Relaxed surfaces of Sr3As2O8 (R-3m)

Miller indices refer to the conventional cell with roughly a = 5.6 Å, c = 20.0 Å. A slab's termination, or an adsorbate's site, needn't be the most stable one. Unless it was free, the lattice is the bulk crystal's, which may come from another functional.

A (0001) slab (4 As, 16 O and 6 Sr atoms), relaxed in r2SCAN:
26
Lattice="5.5885 0 0 -2.7942 4.8398 0 0 0 27.3069" pbc="T T F"
Sr -2.772 4.807 7.866
O 4.263 2.115 8.078
O 1.574 2.606 8.242
O 2.512 0.018 8.406
As 2.823 1.623 8.822
O 0.043 0.282 10.137
Sr -0.067 3.056 10.24
O 2.985 1.874 10.485
As 0.001 0.037 11.799
O 1.455 3.957 12.247
O -1.337 4.174 12.291
O -0.107 1.595 12.458
Sr 2.785 1.603 12.885
Sr -0.009 3.231 14.402
O 2.883 3.239 14.829
O 4.112 0.66 14.996
O 1.321 0.877 15.041
As 2.775 4.797 15.488
O -0.209 2.96 16.803
Sr 2.843 1.778 17.047
O 2.733 4.552 17.15
As -0.048 3.211 18.465
O 0.263 4.816 18.882
O 1.202 2.228 19.045
O -1.488 2.718 19.209
Sr 5.548 0.027 19.421

A (01-15) slab (8 As, 32 O and 12 Sr atoms), relaxed in r2SCAN:
52
Lattice="5.5885 0 0 2.7942 10.478 0 0 0 27.0568" pbc="T T F"
O 5.588 4.099 7.743
O 1.452 1.07 8.045
O 4.136 1.07 8.045
O 5.588 6.926 8.361
Sr 2.794 3.034 8.748
As 5.588 0.784 8.819
As 5.588 5.294 8.893
Sr 5.588 9.54 8.907
Sr 2.794 7.124 9.125
O 2.794 9.552 9.098
O 1.407 5.061 9.851
O 4.182 5.061 9.851
O 5.588 1.54 10.337
O 2.794 0.203 10.967
O 4.201 7.871 11.003
O 6.976 7.871 11.003
O 2.794 2.979 11.349
Sr 5.588 3.397 11.889
As 5.588 7.599 11.933
Sr 2.794 9.836 11.961
As 2.794 1.448 12.087
Sr 2.794 5.575 12.093
O 5.588 5.987 12.466
O 1.429 1.271 13.078
O 4.16 1.271 13.078
O 5.588 8.624 13.254
O 2.794 7.207 13.803
O 1.429 4.082 13.979
O 4.16 4.082 13.979
O 2.794 9.845 14.59
As 2.794 3.906 14.969
Sr 5.588 10.257 14.964
Sr 5.588 5.995 15.095
As 2.794 8.232 15.124
Sr 5.588 1.956 15.168
O 2.794 2.375 15.708
O 2.794 5.15 16.09
O 4.182 7.96 16.053
O 6.995 7.96 16.053
O 5.588 3.813 16.719
O 1.407 0.292 17.206
O 4.182 0.292 17.206
Sr 5.588 8.707 17.932
O 5.588 6.279 17.959
As 5.588 0.059 18.164
As 5.588 4.569 18.238
Sr 2.794 6.292 18.15
Sr 2.794 2.319 18.309
O 2.794 8.905 18.695
O 1.452 4.284 19.011
O 4.136 4.284 19.011
O 5.588 1.254 19.314

A (11-20) slab (8 As, 32 O and 12 Sr atoms), relaxed in r2SCAN:
52
Lattice="7.4252 0 0 3.2191 8.7179 0 0 0 26.5468" pbc="T T F"
O 1.933 0.093 7.786
O 8.712 8.625 7.786
O 6.675 2.196 8.928
O 3.969 6.522 8.928
As 5.431 1.04 8.986
As 5.213 7.678 8.986
Sr 1.632 2.112 9.114
Sr 9.013 6.606 9.114
O 4.071 2.048 9.192
O 6.574 6.67 9.192
Sr 5.322 4.359 9.45
O 5.474 0.125 10.463
O 3.076 4.136 10.511
O 7.568 4.582 10.511
O 5.17 8.593 10.463
Sr 3.727 1.749 11.834
O 1.092 2.286 11.812
As 7.409 3.566 11.848
As 3.235 5.151 11.848
O 9.552 6.432 11.812
Sr 6.917 6.969 11.834
O 5.832 2.962 11.922
O 4.812 5.756 11.922
Sr 0 0 12.154
O 2.29 0.133 13.291
O 3.032 4.226 13.256
O 7.612 4.492 13.256
O 8.354 8.585 13.291
Sr 5.322 4.359 14.393
O 6.915 1.397 14.625
O 3.729 7.321 14.625
As 5.338 0.792 14.698
O 4.23 2.073 14.735
Sr 1.595 2.61 14.713
Sr 9.05 6.108 14.713
O 6.414 6.645 14.735
As 5.306 7.925 14.698
O 2.246 0.223 16.036
O 8.399 8.495 16.036
O 7.273 4.234 16.083
O 3.371 4.484 16.083
Sr 0 0 17.097
Sr 3.691 2.247 17.433
O 1.251 2.311 17.354
O 9.393 6.407 17.354
Sr 6.954 6.471 17.433
O 6.072 2.163 17.619
As 7.316 3.319 17.561
As 3.328 5.399 17.561
O 4.572 6.555 17.619
O 3.389 4.266 18.76
O 7.255 4.452 18.76

A (01-18) slab (10 As, 40 O and 15 Sr atoms), relaxed in r2SCAN with the first 25 atoms held:
65
Lattice="5.5885 0 0 0 14.5358 0 0 0 27.1567" pbc="T T F"
O 2.794 7.071 11.675
As 2.794 5.394 11.908
Sr 0 7.354 12.184
O 1.382 11.871 12.153
O 4.206 11.871 12.153
O 2.794 1.955 12.285
O 0 0.325 12.646
Sr 2.794 9.462 12.746
O 1.412 4.945 12.777
O 4.176 4.945 12.777
As 0 11.422 13.022
O 0 9.745 13.255
Sr 2.794 13.527 13.578
O 0 2.774 13.902
As 0 1.097 14.135
Sr 2.794 3.057 14.411
O 1.412 7.574 14.38
O 4.176 7.574 14.38
O 0 12.194 14.511
O 2.794 10.564 14.872
O 1.382 0.648 15.003
O 4.206 0.648 15.003
Sr 0 5.165 14.972
As 2.794 7.125 15.249
O 2.794 5.448 15.481
O 4.243 5.805 7.664
O 1.539 6.035 7.891
O 4.903 9.227 8.106
Sr 2.797 3.852 8.277
As 0.065 5.586 8.553
O 0.19 3.911 8.82
Sr 3.116 7.607 9.029
O 5.424 11.663 9.426
As 5.445 9.936 9.503
O 4.1 1.632 9.861
O 1.32 1.524 9.967
O 5.392 6.405 10.026
O 1.421 9.496 10.039
Sr 2.793 11.59 10.127
O 2.82 4.551 10.468
Sr 5.518 13.994 10.482
O 4.267 9.447 10.663
As 2.754 1.204 10.772
O 2.828 14.018 10.912
Sr 5.548 3.315 11.235
Sr 0.041 9.205 15.922
O 2.76 13.037 16.245
As 2.834 11.315 16.385
O 1.322 3.073 16.494
O 2.768 7.968 16.689
Sr 0.071 13.061 16.675
Sr 2.795 0.929 17.029
O 4.167 3.023 17.118
O 0.196 6.114 17.13
O 4.269 10.996 17.19
O 1.489 10.887 17.296
O 0.165 0.857 17.731
As 0.143 2.583 17.654
Sr 2.472 4.912 18.128
O 5.399 8.608 18.337
As 5.524 6.933 18.604
Sr 2.792 8.667 18.88
O 0.686 3.292 19.05
O 4.05 6.484 19.266
O 1.345 6.714 19.493
